Relaxed structures: amorphous B35Fe35Ni30

A learned potential made each cell by melting and quenching, and DFT then relaxed it at 0 K.

A cell of the glass, with its volume free (B34Fe34Ni29), relaxed in r2SCAN:
97
Lattice="9.6507 0 0 0 9.6507 0 0 0 9.6507" pbc="T T T"
B 7.004 4.952 0.178
Fe 9.292 2.478 0.349
Ni 3.499 9.547 0.292
B 4.788 2.502 0.425
Fe 9.243 9.545 0.396
Fe 2.747 2.868 0.46
B 7.236 9.112 0.555
Fe 3.082 7.088 0.667
Fe 7.632 7.042 0.753
Fe 5.392 5.916 0.921
Fe 0.395 6.852 0.954
Ni 6.651 3.144 1.06
Fe 1.636 1.011 1.425
B 1.722 8.555 1.373
Fe 8.529 4.831 1.522
Fe 2.174 5.037 1.579
B 4.581 7.834 1.694
B 8.285 8.655 1.937
Ni 7.365 0.924 2.046
Ni 4.595 1.343 2.011
Fe 4.482 3.971 2.047
B 9.336 1.343 2.051
B 8.209 2.804 2.431
Fe 0.658 3.302 2.411
Fe 6.322 8.413 2.441
B 2.711 2.887 2.573
B 6.665 4.143 2.759
Ni 3.273 8.905 2.755
Ni 0.351 9.157 2.83
B 0.469 5.339 2.859
Ni 4.027 6.388 2.972
Fe 1.715 7.007 2.978
B 2.817 1.178 3.051
Ni 8.786 7.033 3.081
Fe 6.499 6.112 3.217
B 5.758 0.595 3.458
Ni 6.616 2.478 3.867
Ni 8.401 4.388 3.907
Ni 9.278 1.671 3.987
B 1.794 2.403 4.018
Ni 2.483 4.466 3.994
Fe 4.038 2.119 4.306
Ni 5.094 4.501 4.361
B 7.286 7.733 4.413
B 1.004 8.129 4.573
Ni 7.439 0.132 4.651
Ni 1.896 0.429 4.676
Ni 5.342 8.4 4.693
B 8.223 6.212 4.777
B 4.801 6.417 4.784
B 9.512 9.47 4.765
Fe 0.652 6.051 4.985
B 5.614 1.067 5.132
Ni 0.518 3.572 5.156
B 6.865 4.203 5.234
Fe 2.99 7.233 5.199
B 3.59 4.071 5.594
Fe 6.539 6.295 5.761
Fe 8.793 7.898 5.848
Ni 2.379 2.542 6.108
Fe 7.88 2.591 6.081
B 6.886 8.424 6.102
Fe 3.907 0.186 6.158
Fe 5.274 2.872 6.277
Ni 0.083 0.924 6.358
Fe 8.682 5.105 6.566
Ni 1.407 8.511 6.565
B 2.053 0.729 6.744
Fe 4.574 5.475 6.767
B 6.604 4.442 6.93
Fe 1.854 5.115 6.86
Ni 6.201 0.554 6.951
Ni 5.335 7.867 7.181
B 3.61 3.725 7.325
Ni 0.269 3.094 7.444
Fe 3.116 7.26 7.713
B 6.589 2.323 7.853
B 9.52 9.223 7.908
Fe 9.551 6.949 8.003
B 2.863 9.482 8.001
Ni 8.281 1.28 8.196
Fe 3.896 1.82 8.19
B 2.134 3.224 8.174
Ni 6.771 6.1 8.212
Ni 7.617 8.54 8.176
B 4.642 9.482 8.187
Ni 7.866 3.758 8.493
Ni 1.341 1.225 8.567
Fe 5.383 3.897 8.71
B 4.769 6.38 8.653
B 1.706 6.311 8.947
Fe 3.252 4.953 8.986
Ni 1.476 8.449 9.032
B 8.56 5.617 9.218
Fe 0.686 4.552 9.25
Fe 6.004 0.969 9.402
Fe 5.526 8.147 9.57

A cell of the glass, with its volume free (B36Fe36Ni31), relaxed in r2SCAN:
103
Lattice="9.8359 0 0 0 9.8359 0 0 0 9.8359" pbc="T T T"
Ni 6.137 5.441 0.041
Ni 8.919 7.599 0.133
B 9.33 9.683 0.075
Fe 5.643 0.409 0.175
Ni 7.844 3.818 0.245
Fe 6.128 7.79 0.238
Fe 3.777 8.228 0.27
Ni 4.253 3.952 0.546
B 1.52 7.153 0.496
Ni 0.64 1.479 0.675
Ni 2.475 5.48 0.985
B 8.787 2.32 1.141
Ni 7.691 9.386 1.236
B 6.087 3.791 1.265
Ni 0.294 3.816 1.43
B 2.124 0.382 1.475
Ni 6.853 1.976 1.606
Fe 8.155 5.772 1.661
Fe 2.472 2.614 1.919
Ni 4.584 6.226 1.895
B 5.01 8.744 1.861
Ni 4.027 0.663 2.06
Ni 0.118 9.353 2.098
Fe 0.519 6.402 2.195
Ni 2.319 8.248 2.21
B 8.181 3.614 2.298
B 8.61 7.737 2.275
B 6.139 0.223 2.356
B 3.436 4.49 2.512
Ni 4.795 3.003 2.748
B 1.613 4.61 2.733
Fe 6.457 7.564 2.733
Ni 8.918 1.719 3.045
Ni 6.336 4.944 2.955
B 9.437 4.715 3.132
B 4.078 7.748 3.072
Fe 1.912 0.729 3.499
Fe 2.702 6.148 3.55
Fe 7.87 9.26 3.653
Ni 0.86 3.149 3.844
B 3.875 1.426 3.945
Fe 6.535 1.585 3.977
B 4.467 4.7 4.03
Fe 8.139 6.42 3.997
Fe 0.444 7.797 4.012
Fe 5.057 9.332 3.97
B 9.801 0.197 4.105
B 6.033 3.532 4.27
Fe 8.073 3.785 4.413
Fe 4.996 6.729 4.658
B 2.546 2.398 4.794
B 6.525 8.13 4.813
Fe 0.621 5.423 4.86
Fe 2.963 8.129 4.853
B 8.463 1.127 5.044
B 1.302 9.343 5.079
Fe 4.493 2.824 5.266
B 5.15 0.896 5.431
Fe 0.783 1.504 5.673
B 1.496 3.647 5.682
Ni 3.214 5.137 5.711
B 9.203 6.982 5.705
Fe 3.106 0.527 5.779
Fe 5.918 4.875 5.784
Ni 9.202 9.019 5.816
Ni 6.913 0.019 5.871
B 8.217 5.431 5.916
Fe 6.777 2.498 6.241
Ni 7.179 7.164 6.386
Ni 4.959 8.639 6.37
Ni 9.114 3.703 6.5
Fe 1.333 7.39 6.507
B 3.573 6.988 6.592
B 1.235 9.533 6.793
Ni 2.876 2.741 6.998
Ni 8.71 1.266 7.115
B 0.946 2.909 7.227
B 5.055 3.28 7.185
Ni 1.375 4.884 7.367
Fe 4.851 1.142 7.516
Fe 9.152 6.312 7.622
Fe 7.141 4.773 7.737
Ni 2.984 8.994 7.79
B 7.829 2.812 8.034
Fe 4.104 4.851 7.985
Fe 5.155 6.97 8.018
Ni 9.596 8.959 8.091
Fe 1.182 1.132 8.197
Fe 7.127 9.07 8.184
Fe 2.628 6.637 8.531
B 7.255 6.842 8.472
B 4.939 9.069 8.474
B 4.012 2.862 8.634
B 0.761 7.362 8.681
Fe 9.669 3.207 8.827
Fe 5.979 2.713 9.052
Fe 2.085 3.475 9.323
Ni 8.079 1.309 9.417
B 8.199 5.68 9.422
Fe 3.294 1.087 9.488
Ni 0.399 5.53 9.597
B 4.23 6.069 9.765
Ni 1.453 9.058 9.816

A cell of the glass, with its volume free (B34Fe34Ni29), relaxed in r2SCAN:
97
Lattice="9.613 0 0 0 9.613 0 0 0 9.613" pbc="T T T"
Fe 2.343 4.3 0.042
B 0.315 3.211 0.116
B 3.372 2.541 0.22
Ni 5.862 9.526 0.215
B 5.371 6.138 0.307
B 1.866 6.542 0.541
Fe 5.129 4.032 0.634
Ni 0.184 5.149 0.567
Fe 7.378 5.603 0.624
Ni 9.286 1.485 0.978
B 7.567 0.449 1.21
Ni 7.491 8.043 1.211
B 4.027 9.307 1.182
Ni 2.311 0.785 1.287
B 0.569 9.295 1.482
Ni 4.589 1.709 1.58
Ni 6.963 2.379 1.562
B 8.767 3.603 1.574
Fe 3.642 5.707 1.632
B 3.42 3.455 1.816
Fe 1.386 3.07 1.887
Fe 9.558 7.227 1.889
Fe 5.197 7.646 1.901
B 5.826 5.566 2.026
Ni 2.408 7.984 2.007
B 1.595 5.737 2.075
B 7.374 6.443 2.483
Ni 6.292 0.307 2.757
Ni 8.657 9.448 2.811
Ni 7.367 4.404 2.97
Ni 0.158 4.695 3.105
Fe 5.014 3.907 3.151
Ni 3.924 9.51 3.197
Fe 1.146 0.735 3.276
Fe 8.737 2.34 3.287
B 7.352 7.983 3.37
B 5.168 1.841 3.55
Ni 3.056 2.205 3.51
Fe 2.643 4.602 3.723
Ni 1.287 6.731 3.832
B 5.658 8.45 3.86
B 1.039 2.939 3.996
Fe 5.959 6.387 3.993
B 2.145 8.558 3.972
Fe 3.697 7.021 4.054
B 6.619 2.826 4.25
Ni 8.416 6.331 4.258
Ni 7.481 1.053 4.838
B 4.57 5.055 4.883
Fe 9.391 8.418 5.033
B 3.37 9.163 5.138
B 1.618 0 5.244
Fe 5.136 0.625 5.241
Fe 8.914 3.804 5.267
B 4.873 8.12 5.326
Ni 0.252 1.443 5.386
Fe 4.438 2.944 5.369
Fe 6.596 4.59 5.44
Fe 6.959 8.267 5.608
Fe 1.923 3.365 5.776
Ni 0.686 5.705 5.848
Ni 3.087 5.553 6.081
Fe 2.114 7.803 6.07
B 8.454 0.229 6.36
Ni 5.268 6.53 6.461
Ni 2.825 1.004 6.553
Fe 6.564 2.582 6.643
B 4.832 4.51 6.671
Fe 7.964 6.234 6.675
B 0.23 7.317 6.931
B 4.779 1.438 7.145
B 1.099 2.048 7.052
B 7.99 4.076 7.163
B 8.361 8.301 7.227
Fe 4.638 8.837 7.228
Fe 0.738 9.389 7.311
Fe 6.698 0.327 7.461
B 2.244 4.551 7.534
B 3.506 7.126 7.454
Ni 8.792 1.796 7.651
Ni 3.656 3.088 7.775
Fe 0.383 3.955 7.81
B 2.665 8.685 7.947
Fe 6.26 4.842 8.125
Ni 1.685 6.405 8.134
B 8.358 5.22 8.448
Fe 4.042 5.487 8.474
Fe 6.498 7.491 8.495
Fe 3.726 0.636 8.892
Ni 1.555 1.913 8.91
Ni 5.641 2.192 8.89
Fe 8.992 7.054 8.874
Ni 8.526 9.353 9.053
Fe 7.931 3.402 9.244
B 7.391 1.372 9.292
Fe 3.822 7.698 9.471
Ni 1.357 8.489 9.505

A cell of the glass, with its volume free (B36Fe36Ni31), relaxed in r2SCAN:
103
Lattice="9.8352 0 0 0 9.8352 0 0 0 9.8352" pbc="T T T"
B 3.527 9.573 0.143
Fe 4.953 6.354 0.443
B 9.296 6.971 0.363
Fe 7.977 8.629 0.368
Ni 2.326 1.392 0.562
Fe 8.282 2.566 0.598
B 3.542 2.977 0.622
B 1.315 7.283 0.631
B 0.335 3.842 0.729
Fe 6.719 4.613 0.689
B 4.124 8.189 1.291
Ni 9.809 0.5 1.353
Fe 5.638 2.5 1.362
B 0.48 2.341 1.591
Ni 0.612 5.705 1.583
Ni 2.227 8.883 1.585
Fe 1.911 3.645 1.828
Fe 2.974 6.544 1.853
Ni 7.354 0.641 1.995
Fe 7.941 6.275 2.039
Fe 4.764 0.201 2.103
Fe 4.254 4.504 2.062
Ni 6.07 7.823 2.063
Ni 9.735 8.009 2.112
B 5.884 5.852 2.272
B 1.88 0.865 2.366
B 7.387 2.614 2.55
Fe 9.02 3.99 2.538
B 7.895 8.582 2.515
B 8.94 1.836 2.629
Ni 3.485 2.139 2.676
B 1.967 5.228 3.047
Ni 6.5 4.201 3.213
B 1.086 9.275 3.226
B 9.575 6.072 3.498
Fe 4.112 7.969 3.589
Ni 9.115 0.072 3.705
Fe 5.826 1.798 3.719
Ni 1.449 7.201 3.668
Fe 1.018 2.067 3.78
B 2.609 3.741 3.785
Ni 6.576 9.305 3.85
Ni 2.843 0.215 4.029
Ni 5.826 6.298 4.295
Ni 8.367 2.48 4.527
Ni 4.553 3.65 4.508
Fe 3.243 5.698 4.542
Fe 8.358 7.543 4.463
B 4.771 0.009 4.598
B 3.054 2.181 4.622
Fe 0.647 4.35 4.564
Ni 8.164 5.104 4.593
B 2.587 7.542 5.232
B 6.195 0.711 5.442
B 9.757 1.038 5.397
Fe 0.946 8.933 5.415
B 4.295 7.088 5.677
Fe 6.13 8.21 5.778
Ni 8.019 0.111 5.882
Fe 6.42 3.083 5.899
Fe 2.588 3.73 5.942
Fe 0.387 6.455 5.853
Ni 1.969 1.231 6.059
Fe 4.381 1.549 6.133
B 8.406 4.016 6.247
Fe 3.605 9.023 6.237
Ni 0.162 2.726 6.38
Fe 4.864 5.269 6.531
Ni 7.232 6.156 6.476
Ni 2.669 6.527 7.011
B 4.367 3.383 7.053
Fe 8.892 7.925 7.215
Fe 5.92 0.152 7.399
Fe 0.121 0.376 7.424
B 8.878 5.522 7.529
B 1.327 8.293 7.527
Ni 1.04 4.56 7.645
Fe 7.917 1.981 7.678
B 3.157 4.6 7.718
Ni 5.094 7.458 7.741
B 5.662 2.396 7.806
B 9.088 3.716 7.874
Fe 7.074 4.209 7.991
B 8.002 9.706 8.001
Fe 2.623 2.593 8.139
Ni 2.354 0.15 8.248
B 6.915 8.381 8.257
B 4.186 9.315 8.27
B 5.787 5.672 8.477
B 3.994 5.911 8.507
Fe 0.662 6.608 8.543
Ni 7.478 6.603 8.946
Fe 0.432 2.362 9.044
Fe 4.711 3.96 9.064
Ni 4.478 1.377 9.237
Fe 2.91 7.71 9.23
B 8.943 0.671 9.298
B 6.446 2.805 9.323
Ni 0.462 8.839 9.397
Fe 6.849 0.835 9.541
Ni 9.018 4.902 9.542
Ni 2.515 5.05 9.701
Ni 5.44 8.788 9.73
